Relaxed structures: F-43m BP(100) on P3121 Te(10-10)

8 cells of BP(100) on 3 of Te(10-10), with [010] along [1-210]; the film is strained by −1.3% and −1.4% in the plane and +0.8% along its normal. The learned potential PET-MAD placed the film on the substrate, for up to three pairs of terminations. DFT then relaxed up to 6 Å on each side of the interface, with the rest of the substrate held and the rest of the film rigid, and the same atoms of each slab alone.

The interface (80 B, 80 P and 54 Te atoms), relaxed in r2SCAN+rVV10:
214
Lattice="4.4666 0 0 0 17.851 0 0 0 60.48" pbc="T T F"
Te 2.749 5.838 7.254
Te 2.749 11.788 7.254
Te 2.749 17.738 7.254
Te 1.069 1.902 8.166
Te 1.069 7.852 8.166
Te 1.069 13.802 8.166
Te 2.817 3.876 9.278
Te 2.817 9.826 9.278
Te 2.817 15.777 9.278
Te 0.573 5.936 11.174
Te 0.573 11.886 11.174
Te 0.573 17.837 11.174
Te 3.282 1.983 12.188
Te 3.282 7.934 12.188
Te 3.282 13.884 12.188
Te 0.592 3.967 13.214
Te 0.592 9.917 13.214
Te 0.592 15.868 13.214
Te 2.826 0 15.03
Te 2.826 5.95 15.03
Te 2.826 11.901 15.03
Te 1.048 1.983 16.056
Te 1.048 7.934 16.056
Te 1.048 13.884 16.056
Te 2.826 3.967 17.082
Te 2.826 9.917 17.082
Te 2.826 15.868 17.082
Te 0.592 0 18.898
Te 0.592 5.95 18.898
Te 0.592 11.901 18.898
Te 3.282 1.983 19.924
Te 3.282 7.934 19.924
Te 3.282 13.884 19.924
Te 0.592 3.967 20.95
Te 0.592 9.917 20.95
Te 0.592 15.868 20.95
Te 2.826 0 22.766
Te 2.826 5.95 22.766
Te 2.826 11.901 22.766
Te 1.048 1.983 23.792
Te 1.048 7.934 23.792
Te 1.048 13.884 23.792
Te 2.749 15.937 24.772
Te 2.798 9.841 24.884
Te 3.098 4.227 25.061
Te 0.993 0.531 26.212
Te 0.435 5.905 26.563
Te 3.263 7.986 27.257
Te 0.01 2.731 27.958
Te 4.393 11.941 28.199
Te 3.354 14.467 28.27
Te 2.038 4.743 29.844
Te 1.655 9.2 29.925
Te 1.865 17.553 29.893
P 3.743 1.81 30.199
P 3.829 6.626 30.238
P 0.041 15.359 30.319
P 3.369 11.241 30.379
B 0.603 0.965 31.335
B 2.905 3.206 31.293
B 0.534 5.593 31.385
B 2.779 7.765 31.396
B 0.304 10.217 31.424
B 3.1 16.364 31.382
B 2.386 12.588 31.486
B 0.97 14.006 31.475
P 1.716 2.134 32.438
P 3.983 4.35 32.464
P 1.651 6.676 32.517
P 3.853 8.909 32.523
P 1.828 15.42 32.542
P 4.016 17.672 32.499
P 1.551 11.185 32.579
P 3.929 13.297 32.56
B 2.847 0.994 33.595
B 0.605 3.24 33.629
B 2.812 5.496 33.605
B 0.668 16.595 33.648
B 0.535 7.774 33.662
B 2.724 10.001 33.659
B 0.49 12.199 33.772
B 2.89 14.411 33.752
P 3.947 2.126 34.765
P 1.708 4.373 34.77
P 3.909 6.614 34.78
P 1.656 8.86 34.81
P 3.87 11.066 34.845
P 1.693 13.308 34.842
P 3.985 15.538 34.835
P 1.736 17.753 34.782
B 0.591 1.017 35.925
B 2.822 3.253 35.923
B 0.579 5.495 35.924
B 2.798 7.73 35.934
B 2.836 16.651 35.945
B 0.555 9.96 35.958
B 2.791 12.188 35.973
B 0.595 14.422 35.973
P 1.696 2.145 37.084
P 3.929 4.377 37.084
P 1.696 6.608 37.084
P 3.929 8.839 37.084
P 1.696 11.071 37.084
P 3.929 13.302 37.084
P 1.696 15.533 37.084
P 3.929 17.765 37.084
B 2.812 1.029 38.225
B 0.579 3.261 38.225
B 2.812 5.492 38.225
B 0.579 7.724 38.225
B 2.812 9.955 38.225
B 0.579 12.186 38.225
B 2.812 14.418 38.225
B 0.579 16.649 38.225
P 3.929 2.145 39.366
P 1.696 4.377 39.366
P 3.929 6.608 39.366
P 1.696 8.839 39.366
P 3.929 11.071 39.366
P 1.696 13.302 39.366
P 3.929 15.533 39.366
P 1.696 17.765 39.366
B 0.579 1.029 40.507
B 2.812 3.261 40.507
B 0.579 5.492 40.507
B 2.812 7.724 40.507
B 0.579 9.955 40.507
B 2.812 12.186 40.507
B 0.579 14.418 40.507
B 2.812 16.649 40.507
P 1.696 2.145 41.648
P 3.929 4.377 41.648
P 1.696 6.608 41.648
P 3.929 8.839 41.648
P 1.696 11.071 41.648
P 3.929 13.302 41.648
P 1.696 15.533 41.648
P 3.929 17.765 41.648
B 2.812 1.029 42.789
B 0.579 3.261 42.789
B 2.812 5.492 42.789
B 0.579 7.724 42.789
B 2.812 9.955 42.789
B 0.579 12.186 42.789
B 2.812 14.418 42.789
B 0.579 16.649 42.789
P 3.929 2.145 43.93
P 1.696 4.377 43.93
P 3.929 6.608 43.93
P 1.696 8.839 43.93
P 3.929 11.071 43.93
P 1.696 13.302 43.93
P 3.929 15.533 43.93
P 1.696 17.765 43.93
B 0.579 1.029 45.071
B 2.812 3.261 45.071
B 0.579 5.492 45.071
B 2.812 7.724 45.071
B 0.579 9.955 45.071
B 2.812 12.186 45.071
B 0.579 14.418 45.071
B 2.812 16.649 45.071
P 1.696 2.145 46.211
P 3.929 4.377 46.211
P 1.696 6.608 46.211
P 3.929 8.839 46.211
P 1.696 11.071 46.211
P 3.929 13.302 46.211
P 1.696 15.533 46.211
P 3.929 17.765 46.211
B 2.812 1.029 47.352
B 0.579 3.261 47.352
B 2.812 5.492 47.352
B 0.579 7.724 47.352
B 2.812 9.955 47.352
B 0.579 12.186 47.352
B 2.812 14.418 47.352
B 0.579 16.649 47.352
P 3.928 2.146 48.47
P 1.695 4.378 48.513
P 3.928 6.609 48.47
P 1.695 8.841 48.513
P 3.928 11.072 48.47
P 1.695 13.303 48.513
P 3.928 15.534 48.47
P 1.695 17.766 48.513
B 0.546 1.063 49.629
B 2.844 3.228 49.628
B 0.546 5.526 49.629
B 2.844 7.691 49.628
B 0.546 9.989 49.629
B 2.844 12.154 49.628
B 0.546 14.452 49.629
B 2.844 16.616 49.628
P 1.694 2.149 50.791
P 3.927 4.376 50.791
P 1.694 6.612 50.791
P 3.927 8.839 50.791
P 1.694 11.074 50.791
P 3.927 13.302 50.791
P 1.694 15.537 50.791
P 3.927 17.765 50.791
B 2.474 0.695 51.779
B 0.915 3.601 51.78
B 2.474 5.158 51.779
B 0.915 8.064 51.78
B 2.474 9.62 51.779
B 0.915 12.527 51.78
B 2.474 14.083 51.779
B 0.915 16.989 51.78
P 1.677 4.397 53.269
P 1.677 8.86 53.269
P 1.677 13.322 53.269
P 1.677 17.785 53.269

The strained slab of F-43m BP(100) alone (80 B and 80 P atoms), relaxed in r2SCAN+rVV10:
160
Lattice="4.4666 0 0 0 17.851 0 0 0 38.4" pbc="T T F"
P 3.498 1.774 7.643
P 3.498 6.236 7.643
P 3.498 10.699 7.643
P 3.497 15.162 7.643
B 0.192 1.369 9.03
B 3.09 2.935 9.028
B 0.192 5.831 9.03
B 3.091 7.398 9.028
B 0.192 10.294 9.03
B 3.09 11.861 9.028
B 0.192 14.757 9.03
B 3.09 16.324 9.028
P 1.604 2.209 10.049
P 1.604 6.672 10.049
P 1.605 11.135 10.049
P 1.604 15.598 10.049
P 3.931 4.346 10.05
P 3.932 8.809 10.05
P 3.932 13.272 10.05
P 3.931 17.735 10.05
B 2.751 1.03 11.166
B 2.751 5.492 11.166
B 2.751 9.955 11.166
B 2.751 14.418 11.166
B 0.585 3.329 11.255
B 0.586 7.791 11.255
B 0.586 12.254 11.255
B 0.586 16.717 11.255
P 3.894 2.172 12.327
P 3.893 6.635 12.327
P 3.894 11.097 12.327
P 3.894 15.56 12.326
P 1.676 4.419 12.385
P 1.676 8.882 12.385
P 1.676 13.344 12.385
P 1.677 17.807 12.386
B 0.545 1.072 13.495
B 2.793 3.288 13.495
B 0.544 5.535 13.495
B 2.793 7.751 13.495
B 0.544 9.998 13.495
B 2.793 12.214 13.495
B 0.544 14.46 13.495
B 2.794 16.676 13.495
P 1.668 2.179 14.634
P 3.901 4.411 14.634
P 1.668 6.642 14.634
P 3.901 8.874 14.634
P 1.668 11.105 14.634
P 3.901 13.336 14.634
P 1.668 15.568 14.634
P 3.901 17.799 14.634
B 2.785 1.064 15.775
B 0.551 3.295 15.775
B 2.785 5.527 15.775
B 0.551 7.758 15.775
B 2.785 9.989 15.775
B 0.551 12.221 15.775
B 2.785 14.452 15.775
B 0.551 16.683 15.775
P 3.901 2.179 16.916
P 1.668 4.411 16.916
P 3.901 6.642 16.916
P 1.668 8.874 16.916
P 3.901 11.105 16.916
P 1.668 13.336 16.916
P 3.901 15.568 16.916
P 1.668 17.799 16.916
B 0.551 1.064 18.057
B 2.785 3.295 18.057
B 0.551 5.527 18.057
B 2.785 7.758 18.057
B 0.551 9.989 18.057
B 2.785 12.221 18.057
B 0.551 14.452 18.057
B 2.785 16.683 18.057
P 1.668 2.179 19.198
P 3.901 4.411 19.198
P 1.668 6.642 19.198
P 3.901 8.874 19.198
P 1.668 11.105 19.198
P 3.901 13.336 19.198
P 1.668 15.568 19.198
P 3.901 17.799 19.198
B 2.785 1.064 20.339
B 0.551 3.295 20.339
B 2.785 5.527 20.339
B 0.551 7.758 20.339
B 2.785 9.989 20.339
B 0.551 12.221 20.339
B 2.785 14.452 20.339
B 0.551 16.683 20.339
P 3.901 2.179 21.48
P 1.668 4.411 21.48
P 3.901 6.642 21.48
P 1.668 8.874 21.48
P 3.901 11.105 21.48
P 1.668 13.336 21.48
P 3.901 15.568 21.48
P 1.668 17.799 21.48
B 0.551 1.064 22.62
B 2.785 3.295 22.62
B 0.551 5.527 22.62
B 2.785 7.758 22.62
B 0.551 9.989 22.62
B 2.785 12.221 22.62
B 0.551 14.452 22.62
B 2.785 16.683 22.62
P 1.668 2.179 23.761
P 3.901 4.411 23.761
P 1.668 6.642 23.761
P 3.901 8.874 23.761
P 1.668 11.105 23.761
P 3.901 13.336 23.761
P 1.668 15.568 23.761
P 3.901 17.799 23.761
B 2.785 1.064 24.902
B 0.551 3.295 24.902
B 2.785 5.527 24.902
B 0.551 7.758 24.902
B 2.785 9.989 24.902
B 0.551 12.221 24.902
B 2.785 14.452 24.902
B 0.551 16.683 24.902
P 3.9 2.18 26.02
P 3.9 6.643 26.02
P 3.9 11.106 26.02
P 3.9 15.569 26.02
P 1.667 4.412 26.063
P 1.667 8.875 26.063
P 1.667 13.338 26.063
P 1.667 17.801 26.063
B 0.518 1.098 27.179
B 2.816 3.263 27.178
B 0.518 5.561 27.179
B 2.816 7.725 27.178
B 0.518 10.023 27.179
B 2.816 12.188 27.178
B 0.518 14.486 27.179
B 2.816 16.651 27.178
P 1.666 2.183 28.341
P 3.9 4.411 28.341
P 1.666 6.646 28.341
P 3.9 8.873 28.341
P 1.666 11.109 28.341
P 3.9 13.336 28.341
P 1.666 15.572 28.341
P 3.9 17.799 28.341
B 2.446 0.729 29.329
B 0.887 3.636 29.33
B 2.446 5.192 29.329
B 0.887 8.098 29.33
B 2.446 9.655 29.329
B 0.887 12.561 29.33
B 2.446 14.118 29.329
B 0.887 17.024 29.33
P 1.65 4.431 30.819
P 1.65 8.894 30.819
P 1.65 13.357 30.819
P 1.65 17.819 30.819

The interface (80 B, 80 P and 54 Te atoms), relaxed in r2SCAN+rVV10:
214
Lattice="4.4666 0 0 0 17.851 0 0 0 60.48" pbc="T T F"
Te 2.749 5.838 7.861
Te 2.749 11.788 7.861
Te 2.749 17.738 7.861
Te 1.069 1.902 8.774
Te 1.069 7.852 8.774
Te 1.069 13.802 8.774
Te 2.817 3.876 9.886
Te 2.817 9.826 9.886
Te 2.817 15.777 9.886
Te 0.573 5.936 11.782
Te 0.573 11.886 11.782
Te 0.573 17.837 11.782
Te 3.282 1.983 12.795
Te 3.282 7.934 12.795
Te 3.282 13.884 12.795
Te 0.592 3.967 13.821
Te 0.592 9.917 13.821
Te 0.592 15.868 13.821
Te 2.826 0 15.637
Te 2.826 5.95 15.637
Te 2.826 11.901 15.637
Te 1.048 1.983 16.663
Te 1.048 7.934 16.663
Te 1.048 13.884 16.663
Te 2.826 3.967 17.689
Te 2.826 9.917 17.689
Te 2.826 15.868 17.689
Te 0.592 0 19.505
Te 0.592 5.95 19.505
Te 0.592 11.901 19.505
Te 3.282 1.983 20.531
Te 3.282 7.934 20.531
Te 3.282 13.884 20.531
Te 0.592 3.967 21.557
Te 0.592 9.917 21.557
Te 0.592 15.868 21.557
Te 2.826 0 23.373
Te 2.826 5.95 23.373
Te 2.826 11.901 23.373
Te 1.048 1.983 24.399
Te 1.048 7.934 24.399
Te 1.048 13.884 24.399
Te 2.759 3.984 25.393
Te 2.781 15.879 25.365
Te 2.778 9.942 25.476
Te 0.598 11.801 27.119
Te 0.216 5.832 27.454
Te 0.445 8.451 28.547
Te 0.944 3.068 28.798
Te 3.469 0.531 28.854
Te 3.862 13.607 28.902
Te 1.463 16.325 28.988
Te 2.789 5.446 29.926
Te 2.075 11.191 29.897
B 0.241 8.3 30.648
B 0.244 17.363 30.576
B 4.335 3.819 30.675
B 0.517 12.784 30.698
P 3.61 7.18 31.708
P 1.276 9.462 31.726
P 3.613 16.206 31.718
P 1.313 0.593 31.792
P 3.348 2.58 31.806
P 1.145 4.79 31.805
P 3.7 11.833 31.802
P 1.508 14.049 31.769
B 2.438 8.318 32.836
B 0.152 1.631 32.93
B 2.357 3.787 32.941
B 0.195 6.069 32.902
B 0.209 10.574 32.903
B 2.5 12.867 32.93
B 0.251 15.064 32.867
B 2.448 17.277 32.867
P 3.503 4.959 34.036
P 1.32 7.204 34.018
P 3.553 9.443 34.017
P 1.364 11.704 34.031
P 1.343 16.163 34.037
P 3.535 0.509 34.069
P 1.261 2.721 34.1
P 3.608 13.963 34.059
B 2.417 1.622 35.212
B 0.165 3.866 35.199
B 2.426 6.098 35.181
B 0.203 8.328 35.161
B 2.441 10.559 35.176
B 0.234 12.812 35.18
B 2.453 15.046 35.19
B 0.207 17.255 35.187
P 1.312 0.514 36.339
P 3.533 2.747 36.339
P 1.304 4.984 36.324
P 3.551 7.214 36.317
P 1.319 9.448 36.316
P 3.565 11.685 36.314
P 1.337 13.922 36.327
P 3.559 16.147 36.333
B 0.202 1.639 37.465
B 2.435 3.87 37.465
B 0.202 6.101 37.465
B 2.435 8.333 37.465
B 0.202 10.564 37.465
B 2.435 12.796 37.465
B 0.202 15.027 37.465
B 2.435 17.258 37.465
P 3.551 0.523 38.606
P 1.318 2.754 38.606
P 3.551 4.986 38.606
P 1.318 7.217 38.606
P 3.551 9.448 38.606
P 1.318 11.68 38.606
P 3.551 13.911 38.606
P 1.318 16.143 38.606
B 2.435 1.639 39.747
B 0.202 3.87 39.747
B 2.435 6.101 39.747
B 0.202 8.333 39.747
B 2.435 10.564 39.747
B 0.202 12.796 39.747
B 2.435 15.027 39.747
B 0.202 17.258 39.747
P 1.318 0.523 40.888
P 3.551 2.754 40.888
P 1.318 4.986 40.888
P 3.551 7.217 40.888
P 1.318 9.448 40.888
P 3.551 11.68 40.888
P 1.318 13.911 40.888
P 3.551 16.143 40.888
B 0.202 1.639 42.029
B 2.435 3.87 42.029
B 0.202 6.101 42.029
B 2.435 8.333 42.029
B 0.202 10.564 42.029
B 2.435 12.796 42.029
B 0.202 15.027 42.029
B 2.435 17.258 42.029
P 3.551 0.523 43.17
P 1.318 2.754 43.17
P 3.551 4.986 43.17
P 1.318 7.217 43.17
P 3.551 9.448 43.17
P 1.318 11.68 43.17
P 3.551 13.911 43.17
P 1.318 16.143 43.17
B 2.435 1.639 44.31
B 0.202 3.87 44.31
B 2.435 6.101 44.31
B 0.202 8.333 44.31
B 2.435 10.564 44.31
B 0.202 12.796 44.31
B 2.435 15.027 44.31
B 0.202 17.258 44.31
P 1.318 0.523 45.451
P 3.551 2.754 45.451
P 1.318 4.986 45.451
P 3.551 7.217 45.451
P 1.318 9.448 45.451
P 3.551 11.68 45.451
P 1.318 13.911 45.451
P 3.551 16.143 45.451
B 0.202 1.639 46.592
B 2.435 3.87 46.592
B 0.202 6.101 46.592
B 2.435 8.333 46.592
B 0.202 10.564 46.592
B 2.435 12.796 46.592
B 0.202 15.027 46.592
B 2.435 17.258 46.592
P 3.551 0.523 47.733
P 1.318 2.754 47.733
P 3.551 4.986 47.733
P 1.318 7.217 47.733
P 3.551 9.448 47.733
P 1.318 11.68 47.733
P 3.551 13.911 47.733
P 1.318 16.143 47.733
B 2.436 1.639 48.87
B 0.202 3.871 48.873
B 2.436 6.102 48.87
B 0.202 8.334 48.873
B 2.436 10.565 48.87
B 0.202 12.796 48.873
B 2.436 15.027 48.87
B 0.202 17.259 48.873
P 1.319 0.524 50.006
P 3.553 2.756 50.005
P 1.319 4.986 50.006
P 3.553 7.219 50.005
P 1.319 9.449 50.006
P 3.553 11.681 50.005
P 1.319 13.912 50.006
P 3.553 16.144 50.005
B 0.202 1.639 51.157
B 2.437 3.871 51.157
B 0.202 6.102 51.157
B 2.437 8.334 51.157
B 0.202 10.565 51.157
B 2.437 12.797 51.157
B 0.202 15.028 51.157
B 2.437 17.26 51.157
P 3.667 0.408 52.361
P 1.206 2.867 52.354
P 3.667 4.871 52.361
P 1.206 7.33 52.354
P 3.667 9.334 52.361
P 1.206 11.792 52.354
P 3.667 13.797 52.361
P 1.206 16.255 52.354
B 2.434 1.637 52.647
B 2.434 6.099 52.647
B 2.434 10.562 52.647
B 2.434 15.025 52.647

The strained slab of F-43m BP(100) alone (80 B and 80 P atoms), relaxed in r2SCAN+rVV10:
160
Lattice="4.4666 0 0 0 17.851 0 0 0 34.56" pbc="T T F"
B 0.203 3.872 6.733
B 0.203 8.335 6.733
B 0.202 12.798 6.733
B 0.203 17.261 6.733
P 1.435 0.645 6.916
P 3.437 2.638 6.914
P 1.435 5.108 6.915
P 3.437 7.1 6.914
P 1.435 9.571 6.915
P 3.436 11.563 6.914
P 1.435 14.034 6.915
P 3.437 16.026 6.914
B 0.203 1.643 8.16
B 2.437 3.874 8.155
B 0.203 6.106 8.16
B 2.437 8.336 8.155
B 0.203 10.568 8.16
B 2.437 12.799 8.155
B 0.203 15.031 8.16
B 2.437 17.262 8.155
P 3.553 0.527 9.296
P 1.322 2.757 9.296
P 3.553 4.99 9.296
P 1.322 7.22 9.295
P 3.552 9.453 9.295
P 1.322 11.682 9.296
P 3.552 13.916 9.296
P 1.322 16.145 9.296
B 2.437 1.642 10.44
B 0.204 3.873 10.435
B 2.436 6.104 10.439
B 0.204 8.336 10.435
B 2.436 10.567 10.439
B 0.204 12.799 10.435
B 2.436 15.03 10.44
B 0.204 17.261 10.435
P 1.32 0.525 11.577
P 3.554 2.757 11.576
P 1.32 4.988 11.576
P 3.554 7.22 11.576
P 1.32 9.451 11.576
P 3.554 11.683 11.576
P 1.32 13.914 11.577
P 3.554 16.145 11.576
B 0.203 1.641 12.717
B 2.437 3.872 12.717
B 0.203 6.104 12.717
B 2.437 8.335 12.717
B 0.203 10.566 12.717
B 2.437 12.798 12.717
B 0.203 15.029 12.717
B 2.437 17.261 12.717
P 3.553 0.525 13.858
P 1.32 2.757 13.858
P 3.553 4.988 13.858
P 1.32 7.219 13.858
P 3.553 9.451 13.858
P 1.32 11.682 13.858
P 3.553 13.914 13.858
P 1.32 16.145 13.858
B 2.437 1.641 14.999
B 0.203 3.872 14.999
B 2.437 6.104 14.999
B 0.203 8.335 14.999
B 2.437 10.566 14.999
B 0.203 12.798 14.999
B 2.437 15.029 14.999
B 0.203 17.261 14.999
P 1.32 0.525 16.14
P 3.553 2.757 16.14
P 1.32 4.988 16.14
P 3.553 7.219 16.14
P 1.32 9.451 16.14
P 3.553 11.682 16.14
P 1.32 13.914 16.14
P 3.553 16.145 16.14
B 0.203 1.641 17.281
B 2.437 3.872 17.281
B 0.203 6.104 17.281
B 2.437 8.335 17.281
B 0.203 10.566 17.281
B 2.437 12.798 17.281
B 0.203 15.029 17.281
B 2.437 17.261 17.281
P 3.553 0.525 18.422
P 1.32 2.757 18.422
P 3.553 4.988 18.422
P 1.32 7.219 18.422
P 3.553 9.451 18.422
P 1.32 11.682 18.422
P 3.553 13.914 18.422
P 1.32 16.145 18.422
B 2.437 1.641 19.562
B 0.203 3.872 19.562
B 2.437 6.104 19.562
B 0.203 8.335 19.562
B 2.437 10.566 19.562
B 0.203 12.798 19.562
B 2.437 15.029 19.562
B 0.203 17.261 19.562
P 1.32 0.525 20.703
P 3.553 2.757 20.703
P 1.32 4.988 20.703
P 3.553 7.219 20.703
P 1.32 9.451 20.703
P 3.553 11.682 20.703
P 1.32 13.914 20.703
P 3.553 16.145 20.703
B 0.203 1.641 21.844
B 2.437 3.872 21.844
B 0.203 6.104 21.844
B 2.437 8.335 21.844
B 0.203 10.566 21.844
B 2.437 12.798 21.844
B 0.203 15.029 21.844
B 2.437 17.261 21.844
P 3.553 0.525 22.985
P 1.32 2.757 22.985
P 3.553 4.988 22.985
P 1.32 7.219 22.985
P 3.553 9.451 22.985
P 1.32 11.682 22.985
P 3.553 13.914 22.985
P 1.32 16.145 22.985
B 2.438 1.641 24.122
B 0.204 3.873 24.125
B 2.438 6.104 24.122
B 0.204 8.336 24.125
B 2.438 10.567 24.122
B 0.204 12.799 24.125
B 2.438 15.03 24.122
B 0.204 17.261 24.125
P 1.321 0.526 25.258
P 3.554 2.758 25.257
P 1.321 4.989 25.258
P 3.554 7.221 25.257
P 1.321 9.451 25.258
P 3.554 11.684 25.257
P 1.321 13.914 25.258
P 3.554 16.146 25.257
B 0.203 1.642 26.409
B 2.439 3.874 26.409
B 0.203 6.105 26.409
B 2.439 8.336 26.409
B 0.203 10.567 26.409
B 2.439 12.799 26.409
B 0.203 15.03 26.409
B 2.439 17.262 26.409
P 3.668 0.411 27.613
P 1.208 2.869 27.606
P 3.668 4.873 27.613
P 1.208 7.332 27.606
P 3.668 9.336 27.613
P 1.208 11.795 27.606
P 3.668 13.799 27.613
P 1.208 16.257 27.606
B 2.436 1.639 27.899
B 2.436 6.102 27.899
B 2.436 10.565 27.899
B 2.436 15.027 27.899
